Relaxed surfaces of Pb3TiO5 (P21)

Miller indices refer to the conventional cell with roughly a = 5.3 Å, b = 10.4 Å, c = 5.5 Å, beta = 93.2°. A slab's termination, or an adsorbate's site, needn't be the most stable one. Unless it was free, the lattice is the bulk crystal's, which may come from another functional.

A (101) slab (30 O, 18 Pb and 6 Ti atoms), relaxed in r2SCAN:
54
Lattice="8.1047 0 0 0 10.557 0 0 0 25.9388" pbc="T T F"
Pb 3.782 5.299 7.523
Pb 0.413 10.461 7.48
O 1.526 1.726 7.782
O 2.736 7.165 7.811
O 8.048 6.877 8.773
O 7.095 0.478 9.103
O 2.611 4.187 9.083
Ti 1.573 7.584 9.088
Ti 2.341 2.381 9.211
Pb 6.093 2.427 9.331
O 5.03 5.816 9.336
Pb 6.105 7.747 9.266
O 1.371 9.423 9.277
O 4.007 1.633 9.453
O 1.363 1.959 10.721
O 2.069 6.781 10.685
Pb 0.15 0.039 10.983
Pb 3.766 5.222 11.041
Pb 0.003 5.386 11.137
Pb 4.378 10.478 11.108
O 6.88 7.335 11.429
O 5.951 1.652 11.47
O 4.175 7.122 12.51
O 3.147 0.572 12.799
O 6.57 4.24 12.832
Ti 5.832 7.761 12.894
Pb 2.125 2.523 12.971
Ti 6.454 2.483 13.045
Pb 2.057 7.801 12.967
O 1.035 5.85 13.14
O 5.716 9.518 13.106
O 0.006 1.843 13.429
O 5.407 2.056 14.51
O 6.336 6.93 14.469
Pb 4.179 0.107 14.802
Pb 7.908 5.199 14.831
Pb 0.416 10.501 14.898
Pb 4.032 5.318 14.956
O 2.819 7.237 15.218
O 2.112 1.502 15.253
O 0.175 6.911 16.486
O 7.256 0.538 16.603
Pb 6.194 7.705 16.608
Pb 6.182 2.468 16.673
O 2.811 4.144 16.661
Ti 1.841 7.659 16.728
O 5.192 5.757 16.836
Ti 2.609 2.306 16.85
O 1.571 9.466 16.856
O 4.239 1.599 17.166
O 1.446 1.886 18.128
O 2.656 7.004 18.157
Pb 0.4 0.021 18.416
Pb 3.769 5.183 18.459

A (001) slab (20 O, 12 Pb and 4 Ti atoms), relaxed in r2SCAN with the first 10 atoms held:
36
Lattice="5.462 0 0 0 10.557 0 0 0 26.0028" pbc="T T F"
O 3.601 3.725 11.388
O 1.635 8.872 11.849
O 0.644 4.736 12.407
Pb 2.718 5.381 12.727
Pb 5.233 2.788 12.99
Pb 5.332 8.066 13.013
Pb 2.385 0.102 13.276
O 4.459 10.014 13.596
O 3.468 3.593 14.154
O 1.502 9.004 14.614
Pb 0.081 2.683 7.614
Pb 2.85 0.275 7.909
O 5.078 0.575 8.183
O 3.621 3.328 8.399
O 1.934 9.117 9.073
O 0.976 3.396 9.609
Ti 2.757 2.967 9.919
O 2.713 1.163 9.986
Pb 0.06 5.377 10.301
Pb 0.218 10.45 10.269
O 2.2 6.37 10.471
Ti 2.6 8.141 10.46
O 4.363 8.49 10.748
O 0.74 3.211 15.255
O 2.903 1.092 15.532
Ti 2.503 2.862 15.543
Pb 5.043 0.099 15.702
Pb 4.885 5.172 15.734
O 2.39 6.442 16.017
Ti 2.346 8.245 16.084
O 4.127 8.674 16.393
O 3.169 3.838 16.93
O 1.482 8.606 17.604
O 0.025 5.853 17.82
Pb 2.253 5.553 18.094
Pb 5.022 7.962 18.388

A (100) slab (20 O, 12 Pb and 4 Ti atoms), relaxed in r2SCAN with the first 12 atoms held:
36
Lattice="5.6509 0 0 0 10.557 0 0 0 25.5011" pbc="T T F"
O 1.323 6.832 10.97
O 4.091 6.964 11.013
O 0.629 2.022 11.651
O 3.471 0.543 11.967
Pb 5.604 0.074 12.628
Pb 2.817 7.769 12.7
Pb 2.834 2.491 12.801
Pb 0.047 5.352 12.873
O 2.18 5.821 13.534
O 5.022 7.3 13.851
O 4.328 1.553 14.531
O 1.56 1.685 14.488
Pb 3.068 2.808 7.575
Pb 0.367 5.261 7.677
O 2.572 4.91 8.201
O 5.641 7.231 8.457
O 1.459 1.99 8.765
O 4.232 1.873 9.312
O 0.008 4.311 9.719
Ti 0.2 2.524 9.916
Pb 3.305 10.442 9.878
Ti 5.571 7.69 10.168
Pb 2.818 5.117 10.404
O 5.413 9.501 10.462
O 0.238 4.222 15.039
Pb 2.833 10.396 15.097
Ti 0.08 2.412 15.333
Pb 2.346 5.164 15.623
Ti 5.451 7.802 15.585
O 5.643 9.589 15.782
O 1.419 7.152 16.189
O 4.192 7.268 16.736
O 0.01 1.952 17.044
O 3.079 10.189 17.3
Pb 5.284 10.539 17.824
Pb 2.583 8.087 17.927
